Relaxed point defects in Cu2MgSiSe2S2 (Pmn21)

Each is one defect in a periodic cell, named by the atoms that it adds and removes. Nearby atoms may have rearranged, and its site needn't be the most stable one. Unless it was free, the lattice is the bulk crystal's, which may come from another functional.

Se in place of one Mg atom (Cu16Mg7S16Se17Si8, charge -2), loosely relaxed in r2SCAN:
64
Lattice="7.7257 6.5995 -6.3449 7.7257 -6.5995 -6.3449 -7.7257 6.5995 -6.3449" pbc="T T T"
Se 7.704 5.614 -16.551
Cu 9.665 4.36 -15.778
Cu 5.733 4.387 -15.724
Se 7.649 1.283 -13.682
S 9.868 4.31 -13.514
S 2.139 4.363 -13.511
S 5.58 4.358 -13.471
S 2.149 10.959 -13.502
Se 11.549 0.938 -13.408
Se 3.82 0.985 -13.437
Se 3.848 7.584 -13.408
Mg 7.742 5.356 -12.826
Si 3.857 5.408 -12.727
Mg 0.241 12.237 -12.745
Cu 9.542 2.246 -12.607
Cu 1.944 2.271 -12.556
Cu 5.756 2.252 -12.591
Cu 1.957 8.872 -12.561
Se 11.569 -1.257 -10.5
Se 3.844 -1.216 -10.478
Se 3.756 5.264 -10.463
Se -0.163 5.789 -10.479
S -1.771 2.24 -10.298
S 1.679 2.235 -10.293
S 5.941 2.278 -10.308
S 9.421 2.255 -10.332
Se 7.71 5.672 -10.252
S -1.799 8.925 -10.338
S 1.742 8.86 -10.313
Se 7.666 -0.915 -10.236
Mg 11.539 1.143 -9.655
Mg 3.843 7.676 -9.651
Mg 3.845 1.175 -9.554
Si 7.68 1.207 -9.569
Si -0.057 7.894 -9.568
Si -0.047 1.186 -9.546
Cu 5.796 -2.208 -9.427
Cu 9.54 -2.169 -9.416
Cu 1.3 4.281 -9.364
Cu -1.89 4.376 -9.396
Cu 5.791 4.398 -9.404
Cu 9.59 4.351 -9.416
S 3.002 3.97 -7.452
Se 7.697 -5.218 -7.307
Se -0.078 1.154 -7.279
Se 7.729 1.359 -7.291
S 5.592 -2.294 -7.157
S -2.1 4.41 -7.141
S 5.987 4.441 -7.109
Se 3.825 0.919 -6.982
Se 0.867 4.68 -7.034
Mg 7.714 -1.088 -6.717
Si 3.875 -1.256 -6.399
Si -3.813 5.387 -6.437
Si 4.187 5.38 -6.418
Cu -1.974 2.321 -6.264
Cu 5.771 2.281 -6.264
Cu 5.698 -4.387 -6.209
Cu 1.531 2.542 -6.14
Se 3.835 -1.335 -4.114
S -1.785 2.26 -3.982
S 1.732 2.277 -3.936
Mg 3.871 1.101 -3.339
Si -0.029 1.256 -3.248

Se in place of one Mg atom (Cu16Mg7S16Se17Si8, charge -4), loosely relaxed in r2SCAN:
64
Lattice="7.7257 6.5995 -6.3449 7.7257 -6.5995 -6.3449 -7.7257 6.5995 -6.3449" pbc="T T T"
Se 7.747 5.594 -16.672
Cu 9.683 4.372 -15.792
Cu 5.809 4.397 -15.739
Se 7.683 1.224 -13.716
S 2.206 4.337 -13.498
S 5.627 4.338 -13.492
S 9.875 4.323 -13.53
S 2.133 10.998 -13.487
Se 3.846 0.988 -13.388
Se 3.853 7.562 -13.419
Se 11.571 0.971 -13.341
Mg 7.761 5.325 -12.738
Si 3.901 5.385 -12.726
Cu 1.876 2.233 -12.57
Cu 5.822 2.236 -12.59
Cu 9.522 2.27 -12.604
Cu 1.995 8.89 -12.575
Se -0.112 5.811 -10.591
Se 11.67 -1.163 -10.474
Se 3.831 -1.126 -10.469
Se 3.793 5.125 -10.48
S -1.738 2.234 -10.322
S 9.408 2.244 -10.323
S 1.651 2.259 -10.293
S 5.988 2.254 -10.3
Se 7.741 5.758 -10.258
S -1.751 8.932 -10.345
S 1.743 8.87 -10.323
Se 7.712 -1.044 -10.002
Si -0.039 1.132 -9.555
Mg 11.563 1.212 -9.645
Mg -3.622 7.558 -9.607
Si -0.034 7.896 -9.613
Si 7.698 1.167 -9.536
Mg 3.835 1.253 -9.543
Mg 3.596 7.471 -9.546
Cu 5.658 -2.306 -9.441
Cu 9.776 -2.276 -9.429
Cu -1.809 4.388 -9.427
Cu 5.899 4.447 -9.433
Cu 9.549 4.403 -9.409
Cu 0.829 4.114 -9.258
Se 7.717 -5.08 -7.528
S 3.035 4.051 -7.434
Se -0.101 1.083 -7.309
Se 7.741 1.385 -7.267
S -2.137 4.398 -7.158
S 5.58 -2.301 -7.15
S 6.011 4.478 -7.111
Mg 7.747 -1.127 -7.001
Se 3.836 0.921 -6.999
Se 0.917 4.557 -6.933
Mg 7.964 5.836 -6.555
Si 3.891 -1.24 -6.416
Si -3.816 5.402 -6.417
Si 4.22 5.423 -6.388
Cu 5.759 2.305 -6.27
Cu 5.823 -4.41 -6.24
Cu -1.966 2.337 -6.171
Cu 0.657 2.682 -5.569
Se 3.863 -1.433 -4.13
S -2.327 2.194 -3.916
S 2.303 2.257 -3.927
Si -0.059 1.612 -3.687

Se in place of one Mg atom (Cu16Mg7S16Se17Si8, charge -1, atomic moments summing to 0.8 μB), loosely relaxed in r2SCAN:
64
Lattice="7.7257 6.5995 -6.3449 7.7257 -6.5995 -6.3449 -7.7257 6.5995 -6.3449" pbc="T T T"
Se 7.702 5.633 -16.547
Cu 9.64 4.352 -15.768
Cu 5.759 4.377 -15.717
Se 7.682 1.156 -13.675
S 2.153 4.346 -13.512
S 5.604 4.347 -13.462
S 9.831 4.323 -13.501
S 2.133 10.957 -13.495
Se 3.838 0.984 -13.409
Se 11.553 0.96 -13.41
Se 3.849 7.57 -13.396
Mg 7.729 5.399 -12.793
Mg 0.206 12.231 -12.758
Si 3.863 5.39 -12.729
Cu 5.821 2.225 -12.607
Cu 9.526 2.234 -12.611
Cu 1.951 2.26 -12.555
Cu 1.959 8.87 -12.549
Se 11.578 -1.254 -10.466
Se 3.834 -1.245 -10.475
Se 3.757 5.265 -10.459
Se -0.165 5.748 -10.498
S -1.771 2.253 -10.304
S 1.686 2.259 -10.295
S 5.956 2.285 -10.311
S 9.427 2.26 -10.329
S 1.739 8.847 -10.298
S -1.784 8.904 -10.308
Se 7.669 -0.913 -10.191
Se 7.697 5.679 -10.228
Mg 3.857 7.686 -9.664
Si -0.042 1.209 -9.556
Mg 3.854 1.159 -9.627
Si 7.688 1.223 -9.554
Mg 11.542 1.162 -9.633
Si -0.041 7.843 -9.58
Cu 5.79 -2.199 -9.41
Cu 9.549 -2.178 -9.416
Cu -1.938 4.383 -9.422
Cu 1.395 4.356 -9.381
Cu 5.777 4.403 -9.396
Cu 9.59 4.354 -9.408
S 2.901 4.039 -7.426
Se 7.705 -5.209 -7.315
Se -0.069 1.199 -7.271
Se 7.721 1.38 -7.278
S -2.139 4.382 -7.168
S 5.558 -2.269 -7.149
S 5.919 4.435 -7.101
Se 3.839 0.939 -7.027
Se 0.753 4.633 -7.049
Mg 7.717 -1.089 -6.778
Si 3.837 -1.246 -6.391
Si -3.834 5.382 -6.427
Si 4.169 5.427 -6.368
Cu -1.989 2.31 -6.251
Cu 1.809 2.353 -6.285
Cu 5.714 -4.366 -6.219
Cu 5.76 2.291 -6.231
Se 3.806 -1.286 -4.114
S -1.778 2.277 -3.981
S 1.731 2.291 -3.987
Mg 3.856 1.136 -3.299
Si -0.026 1.271 -3.256

Se in place of one Mg atom (Cu16Mg7S16Se17Si8, charge -3, atomic moments summing to 0.6 μB), loosely relaxed in r2SCAN:
64
Lattice="7.7257 6.5995 -6.3449 7.7257 -6.5995 -6.3449 -7.7257 6.5995 -6.3449" pbc="T T T"
Se 7.741 5.596 -16.642
Cu 9.692 4.376 -15.796
Cu 5.796 4.399 -15.741
Se 7.685 1.219 -13.702
S 5.598 4.327 -13.493
S 9.899 4.308 -13.535
S 2.182 4.357 -13.475
S 2.141 10.985 -13.489
Se 3.841 0.992 -13.426
Se 11.576 0.974 -13.382
Se 3.859 7.579 -13.402
Mg 0.224 12.352 -12.858
Mg 7.761 5.246 -12.762
Si 3.897 5.398 -12.716
Cu 1.893 2.238 -12.583
Cu 5.814 2.228 -12.598
Cu 9.538 2.254 -12.616
Cu 1.994 8.889 -12.561
Se -0.104 5.812 -10.576
Se 11.644 -1.18 -10.481
Se 3.844 -1.136 -10.483
Se 3.798 5.208 -10.468
S -1.744 2.237 -10.333
S 9.433 2.244 -10.338
S 1.656 2.25 -10.303
S 5.971 2.267 -10.311
S -1.753 8.933 -10.34
S 1.755 8.875 -10.314
Se 7.76 5.667 -10.247
Se 7.701 -0.968 -10.053
Si -0.042 1.148 -9.57
Mg 11.569 1.196 -9.632
Mg 3.738 7.594 -9.612
Si -0.026 7.885 -9.594
Mg 3.836 1.242 -9.53
Si 7.7 1.213 -9.547
Cu 5.702 -2.224 -9.421
Cu 9.708 -2.163 -9.388
Cu -1.807 4.389 -9.443
Cu 5.848 4.422 -9.415
Cu 9.613 4.351 -9.403
Cu 0.839 4.102 -9.259
Se 7.714 -5.152 -7.494
S 2.991 4.035 -7.417
Se -0.127 1.012 -7.316
Se 7.74 1.422 -7.279
S -2.137 4.398 -7.176
S 5.6 -2.287 -7.146
S 5.975 4.464 -7.114
Se 3.82 0.933 -6.978
Mg 7.742 -1.075 -6.942
Se 0.866 4.526 -6.932
Si 3.896 -1.236 -6.413
Si -3.815 5.406 -6.436
Si 4.188 5.423 -6.405
Cu 5.795 -4.399 -6.252
Cu 5.75 2.296 -6.263
Cu -1.929 2.328 -6.208
Cu 0.653 2.544 -5.643
Se 3.871 -1.377 -4.126
S -2.057 2.271 -3.94
S 2.062 2.326 -3.874
Si 0.022 1.407 -3.567
Mg 4.015 1.037 -3.32

Cu in place of one S atom (Cu17Mg8S15Se16Si8, charge +1), relaxed in r2SCAN:
64
Lattice="7.7257 6.5995 -6.3449 7.7257 -6.5995 -6.3449 -7.7257 6.5995 -6.3449" pbc="T T T"
Se 7.766 5.669 -16.579
Cu 9.628 4.314 -15.773
Cu 5.854 4.388 -15.769
Se 7.765 1.259 -13.639
S 5.597 4.34 -13.506
S 9.821 4.333 -13.505
S 2.056 4.386 -13.454
S 2.113 10.941 -13.517
Se 3.975 0.948 -13.404
Se 11.602 0.95 -13.404
Se 3.875 7.536 -13.364
Cu 2.044 2.207 -13.1
Mg 7.725 5.518 -12.888
Si 3.865 5.353 -12.752
Cu 9.699 2.237 -12.572
Cu 5.883 2.284 -12.564
Cu 1.966 8.847 -12.575
Cu 1.675 2.687 -10.657
Se 3.839 -1.28 -10.473
Se 3.849 5.109 -10.458
Se 11.58 -1.315 -10.433
S -1.739 2.247 -10.342
S 6.018 2.242 -10.313
S 9.496 2.217 -10.312
Se 7.711 5.607 -10.287
S 1.777 8.794 -10.312
S -1.704 8.871 -10.323
Se 7.712 -0.993 -10.202
Se -0.089 5.612 -10.249
Mg 3.887 1.139 -9.693
Si 0.115 1.316 -9.666
Mg 11.622 1.104 -9.622
Si 7.751 1.199 -9.568
Mg 3.867 7.604 -9.642
Si 0.012 7.819 -9.572
Cu 5.777 -2.276 -9.433
Cu 9.621 -2.29 -9.384
Cu -2.005 4.305 -9.415
Cu 5.879 4.338 -9.365
Cu 9.628 4.336 -9.439
Cu 1.855 4.737 -9.259
Se 0.021 1.334 -7.358
Se 7.685 -5.358 -7.312
Se 7.736 1.316 -7.288
S 5.566 -2.251 -7.169
Se 3.846 0.972 -7.103
S -2.138 4.331 -7.149
S 5.595 4.34 -7.122
S 2.111 4.351 -7.088
Mg 7.631 -1.083 -6.502
Si 3.825 -1.221 -6.435
Si -3.879 5.345 -6.408
Si 3.872 5.383 -6.37
Mg 7.727 5.428 -6.447
Mg -0.034 5.457 -6.434
Cu 5.765 -4.336 -6.235
Cu -1.92 2.233 -6.237
Cu 1.936 2.218 -6.231
Cu 5.753 2.225 -6.236
Se 3.832 -1.267 -4.148
S -1.779 2.208 -3.976
S 1.728 2.221 -3.97
Mg 3.887 1.138 -3.332
Si -0.023 1.179 -3.261

Cu in place of one S atom (Cu17Mg8S15Se16Si8, charge -1), loosely relaxed in r2SCAN:
64
Lattice="7.7257 6.5995 -6.3449 7.7257 -6.5995 -6.3449 -7.7257 6.5995 -6.3449" pbc="T T T"
Se 7.523 5.352 -16.604
Mg 4.14 7.777 -15.974
Cu 9.569 4.394 -15.849
Cu 5.589 4.187 -15.704
Se 7.746 1.312 -13.669
S 9.843 4.362 -13.556
S 2.125 10.943 -13.551
S 5.577 4.317 -13.458
Se 3.826 0.984 -13.366
Se 11.608 0.981 -13.409
Se 3.918 7.497 -13.361
S 2.083 4.195 -13.35
Mg 7.727 5.602 -13.06
Si 3.823 5.302 -12.701
Cu 5.794 2.206 -12.585
Cu 9.69 2.283 -12.58
Cu 2.006 8.834 -12.609
Cu 1.936 2.002 -12.019
Se 3.861 -1.282 -10.505
Se 11.528 -1.233 -10.43
Cu 1.516 0.29 -10.382
S -1.563 2.376 -10.413
Se 3.745 5.155 -10.407
Se 7.688 5.635 -10.364
S -1.814 8.79 -10.368
S 9.578 2.201 -10.306
S 6.084 2.264 -10.333
Se -0.056 5.715 -10.25
S 1.787 8.808 -10.336
Se 7.736 -0.989 -10.25
Mg 3.876 1.261 -9.842
Si 0.599 2.299 -9.742
Mg 3.862 7.613 -9.652
Si 7.808 1.197 -9.591
Si -0.013 7.872 -9.619
Cu 5.82 -2.286 -9.451
Cu -2.016 4.403 -9.49
Cu 9.576 4.35 -9.483
Cu 1.677 4.251 -9.382
Cu 5.818 4.382 -9.419
Cu 9.619 -2.302 -9.29
Se 0.103 1.4 -7.509
Se 7.752 -5.367 -7.291
Se 7.763 1.278 -7.306
S 5.592 -2.21 -7.196
Se 3.842 1.012 -7.189
S -2.124 4.365 -7.198
S 5.579 4.353 -7.158
S 2.136 4.37 -7.131
Si 3.839 -1.165 -6.499
Mg 7.715 -1.138 -6.473
Mg 0.01 5.48 -6.515
Si -3.87 5.369 -6.449
Si 3.86 5.399 -6.377
Mg 7.707 5.394 -6.4
Cu 5.801 -4.323 -6.284
Cu 5.756 2.225 -6.295
Cu -1.779 2.272 -6.277
Cu 1.89 2.252 -6.206
Se 3.789 -1.241 -4.208
S -1.759 2.207 -3.99
S 1.741 2.244 -3.959
Mg 3.832 1.117 -3.273
Si 0.005 1.181 -3.236

Cu in place of one S atom (Cu17Mg8S15Se16Si8, charge -3), loosely relaxed in r2SCAN:
64
Lattice="7.7257 6.5995 -6.3449 7.7257 -6.5995 -6.3449 -7.7257 6.5995 -6.3449" pbc="T T T"
Se 7.571 5.649 -16.69
Cu 9.491 4.423 -15.854
Cu 5.801 4.265 -15.846
Se 7.684 1.245 -13.669
S 9.854 4.297 -13.583
S 5.668 4.388 -13.572
S 2.386 4.495 -13.601
Se 3.844 0.975 -13.525
S 1.982 11.107 -13.488
Se 11.617 0.919 -13.398
Se 3.84 7.741 -13.388
Mg 7.787 5.45 -12.967
Se 0.325 2.22 -12.775
Si 4.011 5.565 -12.798
Mg 0.082 4.929 -12.723
Cu 1.759 8.951 -12.669
Cu 9.652 2.193 -12.608
Cu 5.7 2.283 -12.586
Cu 3.083 2.844 -12.065
Se 11.529 -1.449 -10.563
Cu 1.365 2.265 -10.647
Se 3.796 -1.211 -10.477
Se 7.75 5.43 -10.468
Se 4.07 5.613 -10.519
S -1.772 8.742 -10.404
S 1.647 8.857 -10.369
Se 7.701 -1.068 -10.341
S 5.979 2.141 -10.312
S 9.419 2.159 -10.323
Se 0.104 5.509 -10.169
S -2.116 2.173 -10.119
Mg 3.639 1.323 -9.775
Cu 2.818 3.819 -9.668
Mg 11.39 0.915 -9.59
Si 7.696 1.095 -9.586
Si -0.04 7.728 -9.63
Mg 3.828 7.956 -9.611
Cu 9.568 -2.398 -9.476
Si -0.192 1.268 -9.519
Cu 5.836 4.285 -9.465
Cu 5.737 -2.276 -9.419
Cu -1.918 4.349 -9.429
Cu 9.596 4.308 -9.409
Se 7.709 0.993 -7.297
S 2.246 4.244 -7.35
S 5.503 -2.281 -7.154
Se -0.138 1.265 -7.196
S 5.768 4.426 -7.179
Se 3.802 0.978 -7.112
S -2.178 4.388 -7.135
Mg 7.651 6.271 -6.697
Mg 0.067 5.367 -6.626
Si 3.925 5.289 -6.497
Si 3.822 -1.202 -6.449
Cu 5.833 2.236 -6.368
Si -3.923 5.43 -6.421
Cu 1.846 2.237 -6.2
Cu 5.701 -4.407 -6.061
Cu -1.979 2.348 -6.104
Se 3.831 -1.316 -4.162
S 1.624 2.082 -3.923
S -1.725 2.201 -3.87
Mg 3.782 1.103 -3.411
Si -0.078 0.88 -2.977

Cu in place of one S atom (Cu17Mg8S15Se16Si8, charge -2, atomic moments summing to 0.5 μB), loosely relaxed in r2SCAN:
64
Lattice="7.7257 6.5995 -6.3449 7.7257 -6.5995 -6.3449 -7.7257 6.5995 -6.3449" pbc="T T T"
Se 7.517 5.332 -16.523
Mg 4.2 7.8 -16.01
Cu 9.589 4.342 -15.818
Cu 5.576 4.121 -15.708
Se 7.726 1.291 -13.641
S 5.58 4.327 -13.463
S 9.843 4.364 -13.528
S 2.091 10.969 -13.519
Se 3.807 1.006 -13.408
Se 11.59 0.989 -13.399
S 2.104 4.248 -13.407
Se 3.903 7.53 -13.403
Mg 7.721 5.683 -13.145
Si 3.831 5.339 -12.742
Mg -0.012 12.068 -12.653
Cu 5.773 2.22 -12.564
Cu 9.661 2.284 -12.555
Cu 1.98 8.842 -12.619
Cu 1.847 1.919 -12.173
Se 3.841 -1.176 -10.487
Se 11.547 -1.23 -10.438
Cu 1.64 0.163 -10.427
S -1.475 2.345 -10.41
Se 3.823 5.227 -10.439
Se 7.701 5.646 -10.42
S -1.815 8.731 -10.358
Se 7.707 -0.995 -10.268
S 6.011 2.24 -10.3
S 9.537 2.189 -10.283
S 1.773 8.794 -10.337
Se 0.026 5.652 -10.175
Si 0.853 2.226 -9.995
Mg 3.664 1.502 -9.651
Si 7.759 1.185 -9.583
Mg 3.856 7.652 -9.638
Si -0.01 7.832 -9.593
Cu -1.971 4.347 -9.483
Cu 9.551 4.345 -9.454
Cu 5.775 -2.276 -9.448
Cu 1.885 4.149 -9.445
Cu 5.866 4.377 -9.423
Cu 9.616 -2.263 -9.333
Se 0.075 1.464 -7.521
Se 7.691 -5.357 -7.341
Se 7.748 1.228 -7.293
S 5.589 -2.207 -7.187
S -2.165 4.38 -7.19
S 5.617 4.38 -7.151
Se 3.845 1.012 -7.06
S 2.165 4.36 -7.136
Si 3.843 -1.181 -6.453
Mg 0.005 5.431 -6.535
Mg 7.727 -1.192 -6.402
Si -3.893 5.406 -6.43
Si 3.872 5.4 -6.382
Cu -1.794 2.278 -6.297
Cu 5.793 2.252 -6.287
Cu 5.774 -4.321 -6.248
Cu 1.841 2.243 -6.189
Se 3.808 -1.296 -4.163
S -1.793 2.225 -4.015
S 1.708 2.255 -3.948
Mg 3.791 1.094 -3.307
Si -0.043 1.179 -3.268

Cu in place of one Se atom (Cu17Mg8S16Se15Si8, charge -1), relaxed in r2SCAN:
64
Lattice="7.7257 6.5995 -6.3449 7.7257 -6.5995 -6.3449 -7.7257 6.5995 -6.3449" pbc="T T T"
Se 7.722 5.438 -16.776
Cu 5.823 4.291 -15.765
Cu 9.622 4.291 -15.767
Se 7.723 1.189 -13.652
S 2.158 4.412 -13.503
S 5.72 4.433 -13.492
S 9.726 4.435 -13.494
S 2.137 10.92 -13.536
Se 3.909 0.971 -13.432
Se 11.538 0.973 -13.434
Se 4.07 7.6 -13.351
Mg 7.723 6.011 -12.924
Si 3.928 5.405 -12.77
Cu 2.008 2.283 -12.664
Cu 5.835 2.303 -12.616
Cu 9.612 2.304 -12.615
Cu 2.044 8.776 -12.637
Se 3.84 -1.299 -10.481
Se 11.606 -1.298 -10.482
Se 3.843 5.242 -10.486
S -1.754 2.131 -10.433
S 1.744 2.131 -10.43
Se 7.722 -0.966 -10.266
S 5.973 2.229 -10.331
S 9.472 2.229 -10.33
Se 7.724 5.675 -10.293
S -1.743 8.773 -10.348
S 1.737 8.772 -10.348
Se -0.004 5.553 -10.244
Si -0.006 0.989 -9.675
Mg 3.829 7.644 -9.667
Mg 3.83 1.115 -9.604
Mg 11.613 1.114 -9.603
Si 7.722 1.215 -9.6
Si -0.003 7.745 -9.59
Cu 9.61 4.359 -9.45
Cu 5.807 -2.176 -9.408
Cu 9.637 -2.172 -9.406
Cu -1.896 4.183 -9.437
Cu 1.888 4.185 -9.437
Cu 5.838 4.359 -9.45
Cu 0 1.709 -7.63
Se 7.722 1.303 -7.304
Se 7.724 -5.331 -7.231
S 5.56 -2.184 -7.158
S -2.158 4.305 -7.162
S 2.157 4.305 -7.163
S 5.585 4.321 -7.19
Se 3.645 1.007 -7.007
Mg 7.724 5.403 -6.617
Mg 7.723 -1.121 -6.482
Mg 0 5.312 -6.519
Si 3.79 -1.19 -6.426
Si -3.876 5.385 -6.424
Si 3.873 5.386 -6.426
Cu 5.713 -4.315 -6.323
Cu 5.675 2.176 -6.292
Cu -1.246 2.598 -5.917
Cu 1.263 2.583 -5.924
Se 3.878 -1.356 -4.141
S -1.78 2.255 -3.789
S 1.776 2.255 -3.787
Mg 3.892 1.045 -3.318
Si -0.002 1.219 -3.153

Cu in place of one Se atom (Cu17Mg8S16Se15Si8, charge -3), loosely relaxed in r2SCAN:
64
Lattice="7.7257 6.5995 -6.3449 7.7257 -6.5995 -6.3449 -7.7257 6.5995 -6.3449" pbc="T T T"
Se 7.722 5.531 -16.694
Cu 5.842 4.357 -15.729
Cu 9.603 4.357 -15.729
Se 7.723 1.067 -13.698
S 2.17 4.439 -13.559
Se 3.924 0.955 -13.471
Se 11.516 0.955 -13.477
S 5.75 4.457 -13.462
S 9.697 4.458 -13.463
S 2.049 10.953 -13.545
Se 4.053 7.603 -13.333
Mg 7.724 6.341 -12.977
Si 3.949 5.394 -12.756
Cu 2.033 2.313 -12.747
Cu 5.892 2.294 -12.652
Cu 9.552 2.298 -12.65
Cu 2.012 8.802 -12.65
S -1.812 2.117 -10.534
S 1.802 2.115 -10.529
Se 3.771 5.186 -10.504
Se 3.812 -1.251 -10.449
Se 11.635 -1.25 -10.449
Se 7.723 -0.967 -10.403
S 5.978 2.241 -10.354
S 9.467 2.241 -10.352
Se -0.002 5.632 -10.351
Se 7.722 5.694 -10.322
S -1.754 8.84 -10.345
S 1.745 8.84 -10.345
Si 7.722 1.193 -9.657
Mg 3.795 7.58 -9.711
Si -0.008 1.173 -9.638
Mg 3.831 1.156 -9.591
Mg 11.614 1.155 -9.591
Si -0.004 7.771 -9.644
Cu 5.831 -2.135 -9.46
Cu 9.615 -2.136 -9.463
Cu 5.811 4.407 -9.482
Cu 9.636 4.408 -9.484
Cu -1.208 3.776 -9.031
Cu 1.203 3.778 -9.03
Cu -0.002 2.074 -7.69
Se 7.722 1.275 -7.355
Se 7.721 -5.32 -7.215
S 5.547 -2.156 -7.213
S 5.675 4.357 -7.197
S -2.299 4.228 -7.066
S 2.3 4.228 -7.067
Se 3.666 1.007 -6.988
Mg 0.001 4.995 -6.81
Mg 7.723 -1.138 -6.54
Mg 7.726 5.454 -6.501
Cu 5.679 -4.287 -6.409
Si 3.769 -1.202 -6.406
Si -3.952 5.388 -6.401
Si 3.949 5.39 -6.402
Cu 5.709 2.204 -6.304
Cu -1.266 2.49 -5.822
Cu 1.286 2.467 -5.834
Se 3.954 -1.414 -4.155
S -1.806 2.234 -3.711
S 1.804 2.234 -3.712
Mg 3.925 0.98 -3.359
Si -0.001 1.207 -3.138

Cu in place of one Se atom (Cu17Mg8S16Se15Si8, charge -2, atomic moments summing to 0.5 μB), relaxed in r2SCAN:
64
Lattice="7.7257 6.5995 -6.3449 7.7257 -6.5995 -6.3449 -7.7257 6.5995 -6.3449" pbc="T T T"
Se 7.722 5.461 -16.714
Cu 5.816 4.317 -15.734
Cu 9.63 4.316 -15.735
Se 7.723 1.105 -13.67
Se 3.927 0.97 -13.46
Se 11.517 0.97 -13.464
S 2.175 4.427 -13.549
S 5.753 4.478 -13.468
S 9.693 4.478 -13.469
S 2.081 10.951 -13.545
Se 4.057 7.608 -13.333
Mg 7.725 6.314 -12.968
Si 3.944 5.402 -12.752
Cu 2.03 2.306 -12.723
Cu 5.882 2.325 -12.641
Cu 9.565 2.325 -12.639
Cu 2.019 8.803 -12.645
Se 3.825 -1.268 -10.462
Se 11.623 -1.267 -10.463
S -1.78 2.099 -10.505
S 1.77 2.097 -10.501
Se 3.765 5.179 -10.496
Se 7.724 -0.962 -10.354
S 5.978 2.242 -10.346
S 9.466 2.242 -10.345
Se -0.002 5.598 -10.328
Se 7.723 5.691 -10.324
S -1.747 8.805 -10.343
S 1.741 8.804 -10.343
Si -0.007 1.054 -9.666
Mg 3.813 7.578 -9.703
Mg 3.84 1.14 -9.589
Mg 11.604 1.139 -9.589
Si 7.722 1.208 -9.633
Si -0.003 7.761 -9.61
Cu 5.829 -2.156 -9.451
Cu 9.619 -2.156 -9.45
Cu 5.81 4.405 -9.481
Cu 9.638 4.406 -9.482
Cu -1.299 3.867 -9.117
Cu 1.295 3.869 -9.116
Cu -0.003 2.064 -7.75
Se 7.723 1.286 -7.33
Se 7.722 -5.321 -7.22
S 5.543 -2.168 -7.204
S 5.641 4.353 -7.199
S -2.246 4.252 -7.08
S 2.243 4.253 -7.079
Se 3.659 1.012 -6.986
Mg -0.001 5.118 -6.674
Mg 7.723 -1.146 -6.55
Mg 7.725 5.442 -6.54
Cu 5.686 -4.291 -6.382
Si 3.775 -1.196 -6.404
Si -3.929 5.399 -6.41
Si 3.925 5.401 -6.411
Cu 5.701 2.204 -6.3
Cu -1.253 2.517 -5.867
Cu 1.266 2.498 -5.875
Se 3.957 -1.42 -4.149
S -1.795 2.233 -3.749
S 1.792 2.232 -3.748
Mg 3.909 0.978 -3.353
Si -0.002 1.206 -3.142

Cu in place of one Mg atom (Cu17Mg7S16Se16Si8, charge -1), relaxed in r2SCAN:
64
Lattice="7.7257 6.5995 -6.3449 7.7257 -6.5995 -6.3449 -7.7257 6.5995 -6.3449" pbc="T T T"
Se 7.726 5.622 -16.615
Cu 5.809 4.338 -15.78
Cu 9.644 4.338 -15.783
Se 7.727 1.176 -13.638
S 2.124 4.358 -13.513
S 5.609 4.353 -13.511
S 9.844 4.353 -13.514
S 2.168 10.953 -13.506
Se 3.865 0.974 -13.415
Se 11.583 0.973 -13.415
Se 3.88 7.576 -13.42
Si 3.866 5.386 -12.768
Mg 7.727 5.464 -12.831
Cu 5.823 2.237 -12.629
Cu 9.624 2.243 -12.626
Cu 1.945 2.254 -12.591
Cu 1.957 8.85 -12.598
Se 3.872 -1.295 -10.484
Se 11.581 -1.295 -10.483
Se 3.852 5.303 -10.482
Se 7.726 -0.969 -10.322
S -1.741 2.244 -10.324
S 1.741 2.245 -10.323
S 5.987 2.243 -10.349
S 9.464 2.242 -10.347
Se 0 5.626 -10.296
S -1.736 8.83 -10.334
S 1.736 8.828 -10.331
Se 7.726 5.625 -10.239
Mg 3.873 1.118 -9.668
Mg 11.578 1.118 -9.669
Mg 3.859 7.719 -9.65
Si 0 1.206 -9.591
Si 7.725 1.183 -9.621
Si -0.001 7.786 -9.562
Cu 5.848 -2.226 -9.431
Cu 9.603 -2.223 -9.431
Cu 5.801 4.338 -9.422
Cu 9.651 4.339 -9.421
Cu -1.895 4.353 -9.385
Cu 1.895 4.356 -9.387
Se 7.724 -5.325 -7.306
Se 0 1.274 -7.308
Se 7.727 1.311 -7.331
S 5.602 -2.241 -7.167
S 5.559 4.357 -7.161
Se 3.846 0.979 -7.075
S -1.996 4.429 -7.122
S 1.997 4.428 -7.123
Mg 7.726 -1.1 -6.52
Mg 7.727 5.443 -6.517
Si 3.86 -1.212 -6.424
Si -3.785 5.375 -6.43
Si 3.785 5.375 -6.43
Cu 0.003 5.488 -6.43
Cu -1.933 2.315 -6.262
Cu 1.932 2.314 -6.259
Cu 5.771 2.253 -6.256
Cu 5.774 -4.349 -6.248
Se 3.875 -1.297 -4.138
S -1.744 2.244 -3.984
S 1.744 2.243 -3.982
Mg 3.869 1.119 -3.307
Si 0 1.219 -3.249
